Relaxed structures from a DFT study of interstitial B at the 1/2⟨111⟩ edge dislocation in Mo (Im-3m)

They can include metastable forms and reference structures, such as a clean host or a free molecule. Learned potentials proposed many of the starting structures, and made any amorphous part.

The defect in the dipole's cell (BMo609), relaxed in PBEsol with the first 425 atoms held:
610
Lattice="39.4671 0 0 0.48 30.9928 -2.5555 0 0 7.6665" pbc="T T T"
Mo 0.737 15.525 -1.279
Mo 19.166 15.548 -1.276
Mo 3.352 15.666 -1.283
Mo 16.553 15.688 -1.271
Mo 5.978 15.79 -1.285
Mo 13.926 15.808 -1.269
Mo 8.623 15.868 -1.281
Mo 11.278 15.875 -1.274
Mo 19.305 20.083 -1.265
Mo 3.249 20.169 -1.292
Mo 16.651 20.191 -1.264
Mo 5.921 20.255 -1.288
Mo 8.605 20.305 -1.281
Mo 11.294 20.31 -1.274
Mo 13.979 20.27 -1.267
Mo 19.516 24.539 -1.283
Mo 3.116 24.606 -1.279
Mo 16.776 24.633 -1.279
Mo 5.853 24.684 -1.278
Mo 8.585 24.732 -1.278
Mo 11.314 24.739 -1.277
Mo 14.043 24.704 -1.277
Mo 19.711 28.874 -1.284
Mo 2.982 28.958 -1.275
Mo 16.897 29.002 -1.282
Mo 5.782 29.067 -1.276
Mo 8.563 29.141 -1.276
Mo 14.105 29.103 -1.283
Mo 11.332 29.156 -1.281
Mo 7.921 9.15 -0.061
Mo 0.536 0.027 -0.001
Mo 17.433 0.123 -0.001
Mo 3.369 0.162 -0.002
Mo 6.193 0.287 -0.003
Mo 14.602 0.259 -0.001
Mo 8.998 0.365 -0.001
Mo 11.792 0.355 -0.001
Mo 26 4.092 0.002
Mo 28.751 4.053 -0.001
Mo 31.499 4.063 -0.003
Mo 34.255 4.121 -0.004
Mo 23.237 4.174 0.003
Mo 37.024 4.211 -0.005
Mo 0.342 4.321 -0.009
Mo 20.457 4.281 0.006
Mo 3.151 4.448 -0.015
Mo 17.654 4.41 0.012
Mo 6.005 4.602 -0.018
Mo 14.806 4.567 0.015
Mo 11.882 4.737 0
Mo 8.942 4.756 -0.001
Mo 26.061 8.509 -0.007
Mo 28.769 8.474 -0.003
Mo 31.477 8.481 0.001
Mo 34.185 8.527 0.005
Mo 23.36 8.578 -0.009
Mo 36.887 8.604 0.007
Mo 20.668 8.673 -0.008
Mo 39.581 8.703 0.005
Mo 2.783 8.817 0
Mo 17.996 8.785 -0.003
Mo 15.368 8.926 0.015
Mo 5.402 8.957 -0.021
Mo 10.372 9.237 0.008
Mo 26.12 12.958 -0.013
Mo 34.122 12.977 0.009
Mo 23.472 13.054 -0.015
Mo 36.768 13.08 0.011
Mo 20.845 13.179 -0.012
Mo 39.395 13.207 0.009
Mo 2.541 13.349 0.006
Mo 18.233 13.32 -0.008
Mo 5.145 13.5 0.004
Mo 15.631 13.474 -0.004
Mo 7.76 13.626 0.002
Mo 13.021 13.609 -0.001
Mo 10.391 13.67 0
Mo 20.969 17.727 0.007
Mo 2.426 17.883 -0.013
Mo 18.353 17.864 0.012
Mo 5.066 17.995 -0.012
Mo 15.719 17.981 0.014
Mo 7.724 18.072 -0.007
Mo 10.396 18.096 0.002
Mo 13.065 18.064 0.01
Mo 2.286 22.367 -0.008
Mo 15.813 22.448 0.007
Mo 18.508 22.36 0.006
Mo 4.986 22.452 -0.007
Mo 7.693 22.509 -0.004
Mo 10.401 22.529 0.001
Mo 13.109 22.507 0.004
Mo 2.124 26.756 0.004
Mo 18.688 26.756 -0.007
Mo 4.898 26.854 0.002
Mo 7.657 26.924 0.001
Mo 10.407 26.95 0
Mo 13.156 26.926 -0.003
Mo 15.914 26.857 -0.004
Mo 21.696 30.924 -0.001
Mo 38.594 30.931 -0.001
Mo 12.836 9.119 0.058
Mo 4.847 6.682 1.25
Mo 7.726 6.818 1.226
Mo 22.242 2.038 1.281
Mo 36.157 2.006 1.274
Mo 38.969 2.127 1.272
Mo 19.421 2.17 1.283
Mo 2.33 2.26 1.269
Mo 16.58 2.319 1.285
Mo 5.179 2.408 1.269
Mo 8.033 2.543 1.271
Mo 13.721 2.477 1.281
Mo 10.875 2.571 1.279
Mo 25.12 6.316 1.276
Mo 27.85 6.268 1.276
Mo 30.578 6.262 1.276
Mo 33.309 6.298 1.277
Mo 22.385 6.396 1.278
Mo 36.044 6.367 1.277
Mo 19.643 6.496 1.283
Mo 38.785 6.46 1.275
Mo 2.066 6.567 1.267
Mo 16.886 6.612 1.296
Mo 14.068 6.742 1.31
Mo 11.056 6.852 1.3
Mo 27.882 10.699 1.27
Mo 30.571 10.69 1.277
Mo 33.258 10.725 1.284
Mo 22.534 10.842 1.262
Mo 25.2 10.752 1.264
Mo 35.934 10.801 1.29
Mo 38.594 10.906 1.29
Mo 1.764 11.03 1.288
Mo 19.887 10.957 1.265
Mo 17.268 11.093 1.27
Mo 4.369 11.178 1.281
Mo 14.681 11.264 1.281
Mo 6.945 11.353 1.271
Mo 12.107 11.42 1.286
Mo 9.524 11.462 1.274
Mo 22.646 15.356 1.27
Mo 38.463 15.43 1.279
Mo 20.036 15.499 1.276
Mo 1.608 15.573 1.275
Mo 17.425 15.642 1.284
Mo 4.225 15.71 1.271
Mo 6.857 15.822 1.271
Mo 14.804 15.772 1.287
Mo 9.509 15.879 1.276
Mo 12.163 15.86 1.284
Mo 20.184 20.042 1.288
Mo 1.477 20.097 1.264
Mo 4.138 20.201 1.263
Mo 14.872 20.248 1.29
Mo 17.538 20.157 1.291
Mo 6.814 20.276 1.27
Mo 9.502 20.311 1.276
Mo 12.19 20.302 1.284
Mo 4.029 24.635 1.277
Mo 17.689 24.604 1.276
Mo 6.765 24.704 1.276
Mo 9.495 24.739 1.278
Mo 12.223 24.732 1.278
Mo 14.953 24.684 1.278
Mo 20.653 28.828 1.27
Mo 1.106 28.876 1.282
Mo 3.917 28.997 1.28
Mo 17.833 28.961 1.272
Mo 6.712 29.097 1.28
Mo 12.255 29.145 1.275
Mo 15.033 29.074 1.272
Mo 9.486 29.154 1.278
Mo 37.95 4.246 2.55
Mo 1.275 4.361 2.545
Mo 4.096 4.495 2.539
Mo 6.971 4.659 2.537
Mo 26.964 8.493 2.55
Mo 21.564 8.639 2.547
Mo 24.26 8.552 2.547
Mo 6.254 9.014 2.521
Mo 8.748 9.203 2.507
Mo 27.007 12.936 2.544
Mo 24.353 13.019 2.54
Mo 21.718 13.135 2.542
Mo 19.102 13.271 2.546
Mo 0.676 17.796 2.544
Mo 3.303 17.923 2.542
Mo 5.95 18.025 2.544
Mo 3.185 22.398 2.547
Mo 5.887 22.475 2.549
Mo 19.617 26.718 2.547
Mo 1.48 0.072 2.554
Mo 18.378 0.075 2.554
Mo 4.312 0.206 2.554
Mo 15.544 0.216 2.554
Mo 7.13 0.321 2.553
Mo 12.727 0.331 2.556
Mo 9.93 0.373 2.554
Mo 24.16 4.143 2.558
Mo 26.917 4.074 2.557
Mo 29.666 4.051 2.554
Mo 32.417 4.078 2.552
Mo 35.176 4.148 2.552
Mo 21.386 4.243 2.561
Mo 18.592 4.365 2.566
Mo 15.761 4.51 2.57
Mo 12.871 4.684 2.567
Mo 9.923 4.78 2.555
Mo 29.671 8.472 2.554
Mo 32.38 8.492 2.558
Mo 35.087 8.55 2.561
Mo 37.787 8.635 2.562
Mo 1.008 8.739 2.56
Mo 18.882 8.746 2.551
Mo 3.665 8.86 2.552
Mo 16.235 8.876 2.562
Mo 13.665 9.045 2.599
Mo 11.18 9.222 2.593
Mo 35.006 13.008 2.566
Mo 37.646 13.12 2.566
Mo 0.801 13.253 2.564
Mo 3.409 13.399 2.561
Mo 16.498 13.422 2.551
Mo 6.015 13.547 2.559
Mo 13.892 13.569 2.553
Mo 8.635 13.652 2.557
Mo 11.269 13.661 2.556
Mo 19.227 17.82 2.566
Mo 16.6 17.945 2.569
Mo 13.952 18.041 2.567
Mo 8.614 18.086 2.55
Mo 11.287 18.092 2.56
Mo 19.405 22.326 2.561
Mo 16.712 22.421 2.562
Mo 8.596 22.52 2.553
Mo 11.304 22.526 2.557
Mo 14.012 22.491 2.56
Mo 3.05 26.791 2.558
Mo 16.837 26.826 2.55
Mo 5.819 26.882 2.557
Mo 8.574 26.938 2.556
Mo 11.323 26.948 2.554
Mo 14.074 26.907 2.552
Mo 22.642 30.876 2.555
Mo 39.539 30.976 2.555
Mo 23.177 1.997 3.836
Mo 37.092 2.045 3.829
Mo 20.364 2.124 3.837
Mo 0.443 2.17 3.827
Mo 3.277 2.308 3.824
Mo 17.53 2.267 3.84
Mo 14.674 2.425 3.839
Mo 6.132 2.458 3.825
Mo 8.98 2.568 3.826
Mo 11.822 2.555 3.837
Mo 26.031 6.296 3.831
Mo 28.759 6.262 3.831
Mo 31.488 6.269 3.831
Mo 34.22 6.318 3.832
Mo 23.297 6.366 3.832
Mo 36.957 6.397 3.832
Mo 0.233 6.494 3.828
Mo 20.558 6.461 3.835
Mo 2.987 6.605 3.816
Mo 17.809 6.572 3.845
Mo 5.788 6.724 3.801
Mo 8.73 6.847 3.791
Mo 26.093 10.73 3.821
Mo 28.778 10.691 3.827
Mo 31.467 10.697 3.834
Mo 34.152 10.747 3.842
Mo 23.421 10.809 3.817
Mo 36.823 10.834 3.845
Mo 20.767 10.916 3.819
Mo 39.476 10.945 3.845
Mo 18.138 11.045 3.824
Mo 2.636 11.076 3.842
Mo 5.231 11.236 3.833
Mo 15.54 11.203 3.832
Mo 7.805 11.399 3.826
Mo 12.967 11.376 3.841
Mo 10.387 11.468 3.835
Mo 20.905 15.451 3.829
Mo 39.334 15.478 3.833
Mo 2.48 15.62 3.828
Mo 18.296 15.595 3.837
Mo 15.679 15.732 3.841
Mo 5.101 15.752 3.825
Mo 7.739 15.848 3.828
Mo 13.045 15.837 3.841
Mo 10.394 15.881 3.835
Mo 2.362 20.134 3.819
Mo 18.423 20.121 3.846
Mo 5.028 20.23 3.821
Mo 15.762 20.221 3.846
Mo 7.709 20.293 3.827
Mo 10.398 20.313 3.834
Mo 13.085 20.288 3.841
Mo 2.202 24.575 3.833
Mo 18.602 24.572 3.83
Mo 4.942 24.661 3.832
Mo 7.675 24.72 3.832
Mo 10.405 24.741 3.833
Mo 13.133 24.72 3.833
Mo 15.864 24.66 3.832
Mo 2.045 28.918 3.836
Mo 18.771 28.919 3.827
Mo 4.851 29.034 3.835
Mo 15.964 29.04 3.828
Mo 7.638 29.122 3.835
Mo 13.179 29.128 3.829
Mo 10.409 29.159 3.832
Mo 15.018 6.695 3.86
Mo 12.106 6.833 3.881
Mo 19.324 0.027 5.11
Mo 2.425 0.117 5.11
Mo 5.254 0.248 5.109
Mo 16.488 0.17 5.109
Mo 8.065 0.348 5.109
Mo 13.663 0.298 5.111
Mo 10.86 0.369 5.109
Mo 25.081 4.116 5.113
Mo 27.834 4.061 5.111
Mo 30.582 4.054 5.108
Mo 33.335 4.097 5.107
Mo 22.313 4.207 5.115
Mo 36.099 4.179 5.106
Mo 19.526 4.322 5.119
Mo 38.878 4.283 5.103
Mo 2.211 4.403 5.099
Mo 5.047 4.546 5.093
Mo 16.71 4.458 5.126
Mo 13.843 4.626 5.127
Mo 7.948 4.712 5.099
Mo 10.895 4.772 5.108
Mo 25.16 8.528 5.103
Mo 27.866 8.482 5.106
Mo 30.574 8.474 5.11
Mo 33.283 8.508 5.114
Mo 22.462 8.607 5.102
Mo 35.988 8.576 5.117
Mo 19.774 8.708 5.104
Mo 38.685 8.668 5.117
Mo 1.898 8.776 5.114
Mo 17.114 8.829 5.112
Mo 4.54 8.907 5.101
Mo 14.512 8.981 5.139
Mo 7.095 9.082 5.061
Mo 9.574 9.234 5.087
Mo 25.235 12.986 5.096
Mo 35.888 13.042 5.121
Mo 22.594 13.093 5.096
Mo 19.972 13.224 5.099
Mo 38.521 13.163 5.121
Mo 1.672 13.3 5.119
Mo 4.277 13.45 5.115
Mo 17.365 13.37 5.104
Mo 14.762 13.523 5.107
Mo 6.886 13.59 5.114
Mo 12.146 13.64 5.111
Mo 9.513 13.667 5.112
Mo 1.55 17.84 5.099
Mo 20.099 17.774 5.12
Mo 17.478 17.906 5.124
Mo 4.184 17.96 5.098
Mo 14.837 18.013 5.123
Mo 6.836 18.051 5.101
Mo 9.504 18.094 5.109
Mo 12.177 18.081 5.118
Mo 4.085 22.426 5.103
Mo 17.611 22.392 5.118
Mo 6.79 22.494 5.105
Mo 9.499 22.527 5.11
Mo 12.207 22.519 5.113
Mo 14.913 22.471 5.117
Mo 3.974 26.824 5.113
Mo 17.761 26.792 5.105
Mo 6.739 26.905 5.112
Mo 9.491 26.947 5.111
Mo 12.239 26.94 5.108
Mo 14.993 26.884 5.107
Mo 20.75 30.972 5.11
Mo 12.011 9.179 5.168
Mo 6.746 6.771 6.35
Mo 24.11 1.959 6.391
Mo 35.223 1.969 6.385
Mo 21.304 2.08 6.392
Mo 38.03 2.085 6.383
Mo 1.385 2.214 6.382
Mo 18.477 2.218 6.394
Mo 4.227 2.357 6.38
Mo 15.628 2.372 6.396
Mo 7.084 2.505 6.384
Mo 12.77 2.521 6.391
Mo 9.927 2.575 6.386
Mo 24.209 6.34 6.387
Mo 26.94 6.28 6.386
Mo 29.668 6.26 6.387
Mo 32.398 6.281 6.387
Mo 35.132 6.341 6.387
Mo 21.472 6.427 6.389
Mo 37.871 6.428 6.387
Mo 1.149 6.53 6.381
Mo 18.727 6.533 6.397
Mo 3.913 6.644 6.367
Mo 15.956 6.653 6.412
Mo 13.098 6.794 6.433
Mo 9.837 6.851 6.375
Mo 26.987 10.712 6.378
Mo 29.674 10.688 6.385
Mo 32.363 10.709 6.392
Mo 24.31 10.779 6.374
Mo 35.044 10.772 6.399
Mo 21.649 10.878 6.373
Mo 37.71 10.868 6.401
Mo 0.888 10.987 6.401
Mo 19.011 11 6.377
Mo 3.505 11.125 6.396
Mo 16.403 11.146 6.383
Mo 6.089 11.297 6.385
Mo 13.826 11.325 6.396
Mo 8.665 11.438 6.381
Mo 11.248 11.452 6.396
Mo 21.775 15.403 6.383
Mo 27.869 24.168 -1.364
Mo 29.692 19.534 -1.282
Mo 27.111 19.645 -1.276
Mo 32.281 19.584 -1.29
Mo 24.529 19.797 -1.272
Mo 34.855 19.758 -1.288
Mo 21.931 19.95 -1.268
Mo 37.445 19.921 -1.293
Mo 0.601 20.054 -1.293
Mo 25.009 24.309 -1.3
Mo 34.33 24.278 -1.265
Mo 22.246 24.427 -1.288
Mo 37.11 24.399 -1.272
Mo 0.384 24.509 -1.279
Mo 28.254 28.427 -1.285
Mo 31.088 28.405 -1.269
Mo 33.947 28.55 -1.279
Mo 25.384 28.59 -1.287
Mo 22.536 28.741 -1.286
Mo 36.805 28.703 -1.273
Mo 39.637 28.836 -1.274
Mo 31.372 24.13 -1.21
Mo 28.785 12.909 -0.007
Mo 31.458 12.914 0.003
Mo 28.803 17.344 -0.004
Mo 31.44 17.343 -0.007
Mo 26.18 17.434 0.001
Mo 34.062 17.449 -0.005
Mo 23.575 17.576 0.003
Mo 36.667 17.598 -0.008
Mo 39.273 17.747 -0.011
Mo 31.393 21.725 0.015
Mo 28.938 21.833 -0.025
Mo 26.412 21.969 -0.026
Mo 33.872 21.968 0.011
Mo 23.826 22.121 -0.002
Mo 36.436 22.137 -0.004
Mo 21.181 22.249 0.004
Mo 39.077 22.26 -0.011
Mo 30.144 26.166 0.004
Mo 27.143 26.348 -0.037
Mo 33.132 26.358 -0.006
Mo 24.28 26.509 -0.018
Mo 36.001 26.518 0.01
Mo 21.47 26.641 -0.013
Mo 38.809 26.646 0.006
Mo 30.145 30.612 -0.001
Mo 27.351 30.664 -0.004
Mo 32.939 30.675 -0.001
Mo 24.53 30.787 0
Mo 35.763 30.8 -0.001
Mo 25.881 24.256 1.25
Mo 30.587 1.843 1.275
Mo 25.044 1.927 1.28
Mo 27.823 1.852 1.279
Mo 33.36 1.903 1.274
Mo 27.909 15.14 1.27
Mo 30.563 15.122 1.276
Mo 25.268 15.227 1.266
Mo 33.215 15.177 1.282
Mo 35.847 15.29 1.283
Mo 30.553 19.526 1.28
Mo 27.962 19.589 1.262
Mo 33.143 19.638 1.283
Mo 25.389 19.741 1.275
Mo 35.715 19.819 1.269
Mo 22.8 19.902 1.286
Mo 38.317 19.967 1.263
B 30.578 23.43 1.315
Mo 28.515 24.095 1.267
Mo 32.621 24.165 1.31
Mo 35.3 24.319 1.298
Mo 23.157 24.39 1.264
Mo 38.027 24.438 1.282
Mo 1.293 24.542 1.277
Mo 20.425 24.502 1.273
Mo 29.194 28.407 1.271
Mo 32.043 28.446 1.28
Mo 26.346 28.527 1.273
Mo 34.903 28.601 1.281
Mo 23.484 28.69 1.27
Mo 37.752 28.748 1.283
Mo 34.931 17.497 2.55
Mo 37.533 17.65 2.547
Mo 29.676 21.708 2.549
Mo 27.208 21.871 2.526
Mo 24.682 22.067 2.549
Mo 37.307 22.18 2.55
Mo 0.502 22.298 2.546
Mo 31.151 26.24 2.534
Mo 25.231 26.451 2.542
Mo 22.403 26.595 2.545
Mo 29.676 12.903 2.551
Mo 32.348 12.93 2.561
Mo 29.679 17.33 2.553
Mo 27.049 17.39 2.553
Mo 32.315 17.374 2.552
Mo 24.439 17.523 2.557
Mo 21.838 17.677 2.561
Mo 32.146 21.879 2.577
Mo 34.695 22.04 2.568
Mo 22.065 22.21 2.562
Mo 28.155 26.274 2.588
Mo 34.11 26.423 2.58
Mo 36.942 26.566 2.568
Mo 39.741 26.685 2.561
Mo 28.286 30.637 2.552
Mo 31.072 30.624 2.554
Mo 25.474 30.744 2.555
Mo 33.878 30.712 2.555
Mo 36.707 30.844 2.554
Mo 30.382 24.122 3.731
Mo 28.744 1.84 3.833
Mo 25.973 1.896 3.836
Mo 31.509 1.856 3.83
Mo 34.29 1.935 3.83
Mo 28.793 15.126 3.827
Mo 31.448 15.13 3.833
Mo 26.145 15.191 3.824
Mo 34.094 15.21 3.839
Mo 23.52 15.312 3.825
Mo 36.721 15.335 3.837
Mo 28.817 19.536 3.833
Mo 31.41 19.564 3.834
Mo 26.239 19.669 3.831
Mo 33.987 19.715 3.824
Mo 23.664 19.849 3.841
Mo 36.578 19.871 3.821
Mo 21.057 19.995 3.845
Mo 39.19 20.013 3.819
Mo 26.894 24.204 3.811
Mo 24.083 24.348 3.821
Mo 36.191 24.36 3.848
Mo 21.332 24.465 3.828
Mo 38.937 24.474 3.835
Mo 30.151 28.403 3.833
Mo 27.3 28.481 3.833
Mo 32.987 28.491 3.836
Mo 24.433 28.64 3.826
Mo 35.858 28.656 3.84
Mo 21.59 28.787 3.826
Mo 38.695 28.794 3.838
Mo 33.372 24.234 3.89
Mo 27.895 12.919 5.101
Mo 30.567 12.907 5.111
Mo 33.236 12.948 5.119
Mo 30.559 17.334 5.108
Mo 27.925 17.358 5.111
Mo 33.189 17.407 5.104
Mo 25.312 17.481 5.115
Mo 35.797 17.55 5.102
Mo 22.707 17.626 5.116
Mo 38.403 17.698 5.101
Mo 28.057 21.816 5.07
Mo 30.504 21.785 5.116
Mo 32.994 21.915 5.14
Mo 25.55 22.022 5.102
Mo 35.55 22.096 5.106
Mo 22.948 22.167 5.115
Mo 38.188 22.223 5.102
Mo 1.393 22.333 5.101
Mo 20.294 22.287 5.118
Mo 29.179 26.195 5.115
Mo 32.133 26.274 5.117
Mo 26.195 26.394 5.089
Mo 35.048 26.469 5.125
Mo 23.343 26.551 5.095
Mo 37.876 26.606 5.12
Mo 1.2 26.722 5.115
Mo 20.541 26.68 5.102
Mo 29.216 30.62 5.111
Mo 32.004 30.645 5.11
Mo 26.413 30.702 5.11
Mo 23.584 30.835 5.11
Mo 34.82 30.756 5.11
Mo 37.653 30.889 5.111
Mo 29.664 1.837 6.388
Mo 26.898 1.871 6.391
Mo 32.432 1.876 6.385
Mo 29.678 15.117 6.386
Mo 27.027 15.164 6.379
Mo 32.332 15.152 6.391
Mo 34.972 15.247 6.393
Mo 24.392 15.267 6.379
Mo 37.592 15.382 6.392

The defect in the perfect supercell (BMo216), relaxed in PBEsol with the first 30 atoms held:
217
Lattice="21.6841 0 0 10.8421 19.9182 3.8332 0 0 7.6665" pbc="T T T"
Mo 12.649 2.213 1.278
Mo 12.649 6.639 1.278
Mo 11.746 8.853 2.556
Mo 17.167 13.279 2.556
Mo 28.009 13.279 2.556
Mo 10.842 11.066 3.833
Mo 13.553 11.066 3.833
Mo 21.684 15.492 3.833
Mo 24.395 15.492 3.833
Mo 12.649 0 5.111
Mo 12.649 4.426 5.111
Mo 12.649 8.853 5.111
Mo 7.228 13.279 5.111
Mo 18.07 13.279 5.111
Mo 23.491 17.705 5.111
Mo 11.746 11.066 6.389
Mo 14.456 11.066 6.389
Mo 22.588 15.492 6.389
Mo 25.298 15.492 6.389
Mo 13.553 8.853 7.667
Mo 8.132 13.279 7.667
Mo 18.974 13.279 7.667
Mo 24.395 17.705 7.667
Mo 9.939 11.066 8.944
Mo 12.649 11.066 8.944
Mo 15.36 11.066 8.944
Mo 20.781 15.492 8.944
Mo 23.491 15.492 8.944
Mo 26.202 15.492 8.944
Mo 22.588 17.705 10.222
Mo 8.131 -0.001 0.003
Mo 10.841 -0.002 0.001
Mo 13.547 0 0
Mo 1.811 2.225 1.241
Mo 20.755 2.192 1.239
Mo 4.53 2.232 1.296
Mo 7.236 2.208 1.29
Mo 9.941 2.21 1.282
Mo 15.353 2.214 1.275
Mo 18.054 2.211 1.269
Mo 9.951 6.642 1.283
Mo 20.776 6.649 1.284
Mo 4.581 6.718 1.331
Mo 7.256 6.656 1.291
Mo 23.479 6.711 1.33
Mo 3.612 0.007 2.534
Mo 19.881 4.426 2.535
Mo 6.32 0.004 2.555
Mo 11.744 -0.002 2.556
Mo 14.45 -0.001 2.554
Mo 6.343 4.439 2.582
Mo 9.046 4.427 2.562
Mo 11.75 4.426 2.558
Mo 14.455 4.429 2.552
Mo 17.164 4.428 2.55
Mo 22.599 4.446 2.554
Mo 6.346 8.878 2.573
Mo 9.045 8.859 2.561
Mo 14.456 8.854 2.555
Mo 17.168 8.852 2.556
Mo 19.877 8.852 2.562
Mo 22.579 8.872 2.571
Mo 25.307 8.883 2.575
Mo 19.875 13.28 2.557
Mo 22.584 13.283 2.558
Mo 25.297 13.284 2.558
Mo 3.64 4.44 2.654
Mo 21.659 2.2 3.735
Mo 2.699 2.194 3.835
Mo 8.134 2.212 3.838
Mo 10.844 2.21 3.837
Mo 13.548 2.214 3.831
Mo 16.252 2.213 3.827
Mo 18.955 2.201 3.807
Mo 8.146 6.648 3.846
Mo 10.849 6.641 3.835
Mo 13.554 6.641 3.833
Mo 16.264 6.643 3.831
Mo 18.978 6.636 3.834
Mo 8.139 11.072 3.838
Mo 16.264 11.064 3.834
Mo 18.972 11.064 3.836
Mo 21.68 11.072 3.838
Mo 24.393 11.08 3.841
Mo 27.111 11.079 3.842
Mo 10.841 15.477 3.828
Mo 13.556 15.487 3.827
Mo 16.267 15.49 3.832
Mo 18.974 15.493 3.833
Mo 27.101 15.489 3.83
Mo 29.81 15.479 3.829
Mo 10.805 19.844 3.841
Mo 5.418 2.213 3.855
Mo 21.687 6.632 3.856
Mo 5.445 6.66 3.854
Mo 24.407 6.671 3.854
Mo 7.228 0 5.113
Mo 7.245 4.429 5.12
Mo 9.945 4.426 5.114
Mo 15.357 4.429 5.107
Mo 18.062 4.431 5.099
Mo 20.768 4.408 5.092
Mo 23.488 4.414 5.149
Mo 18.071 8.85 5.114
Mo 20.781 8.85 5.119
Mo 7.242 8.866 5.12
Mo 9.947 8.857 5.115
Mo 15.36 8.853 5.11
Mo 23.487 8.871 5.121
Mo 26.213 8.882 5.119
Mo 9.94 13.273 5.109
Mo 12.653 13.275 5.109
Mo 15.362 13.277 5.109
Mo 20.778 13.281 5.113
Mo 23.487 13.283 5.113
Mo 26.201 13.285 5.113
Mo 9.928 17.677 5.103
Mo 12.653 17.687 5.101
Mo 15.36 17.709 5.103
Mo 18.069 17.708 5.108
Mo 20.78 17.705 5.112
Mo 26.194 17.701 5.107
Mo 28.899 17.692 5.103
Mo 4.543 4.448 5.15
Mo 22.347 1.921 6.202
Mo 3.598 2.23 6.402
Mo 6.339 2.212 6.397
Mo 9.042 2.211 6.393
Mo 11.745 2.212 6.391
Mo 14.451 2.212 6.386
Mo 17.142 2.213 6.38
Mo 19.795 2.195 6.368
Mo 9.049 6.645 6.394
Mo 11.751 6.64 6.389
Mo 14.457 6.641 6.389
Mo 17.167 6.641 6.386
Mo 19.887 6.628 6.394
Mo 6.352 6.662 6.408
Mo 22.603 6.658 6.408
Mo 25.336 6.715 6.381
Mo 6.331 11.079 6.394
Mo 9.04 11.069 6.392
Mo 17.166 11.065 6.389
Mo 19.874 11.068 6.391
Mo 22.585 11.071 6.395
Mo 25.299 11.081 6.394
Mo 9.03 15.479 6.38
Mo 11.748 15.478 6.381
Mo 14.461 15.486 6.384
Mo 17.169 15.493 6.386
Mo 19.877 15.493 6.388
Mo 28.001 15.485 6.384
Mo 11.733 19.887 6.368
Mo 19.877 19.915 6.392
Mo 27.995 19.91 6.376
Mo 30.696 19.898 6.368
B 1.808 3.32 7.028
Mo 10.834 17.675 7.647
Mo 29.795 17.68 7.649
Mo 5.412 0.011 7.662
Mo 5.504 4.445 7.688
Mo 8.156 4.427 7.676
Mo 10.847 4.427 7.67
Mo 13.554 4.427 7.665
Mo 16.257 4.428 7.662
Mo 18.959 4.428 7.658
Mo 21.701 4.409 7.655
Mo 5.439 8.881 7.677
Mo 8.145 8.864 7.674
Mo 10.848 8.855 7.668
Mo 16.263 8.852 7.667
Mo 18.973 8.853 7.669
Mo 21.677 8.863 7.673
Mo 24.403 8.882 7.684
Mo 10.844 13.274 7.664
Mo 13.556 13.275 7.664
Mo 16.266 13.278 7.665
Mo 21.681 13.282 7.668
Mo 24.393 13.284 7.669
Mo 27.105 13.282 7.668
Mo 13.561 17.686 7.651
Mo 16.264 17.705 7.66
Mo 18.973 17.705 7.666
Mo 21.685 17.704 7.667
Mo 27.095 17.699 7.662
Mo 2.951 4.72 7.852
Mo 15.361 6.642 8.943
Mo 18.071 6.639 8.943
Mo 7.234 11.075 8.948
Mo 18.069 11.065 8.946
Mo 20.776 11.069 8.948
Mo 9.936 15.479 8.936
Mo 12.653 15.48 8.937
Mo 15.364 15.488 8.941
Mo 18.071 15.493 8.943
Mo 28.907 15.483 8.94
Mo 12.661 19.847 8.893
Mo 31.559 19.84 8.891
Mo 15.365 19.909 8.938
Mo 20.779 19.916 8.946
Mo 26.189 19.915 8.939
Mo 28.885 19.902 8.931
Mo 23.488 11.078 8.951
Mo 26.204 11.08 8.953
Mo 9.036 13.276 10.22
Mo 11.748 13.274 10.219
Mo 14.46 13.276 10.22
Mo 11.738 17.677 10.205
Mo 14.463 17.695 10.216
Mo 17.168 17.705 10.22
Mo 19.878 17.705 10.222
Mo 25.293 17.703 10.22
Mo 27.996 17.694 10.214
Mo 30.701 17.677 10.212
Mo 13.537 19.9 11.481
Mo 27.092 19.912 11.495
Mo 29.788 19.896 11.481
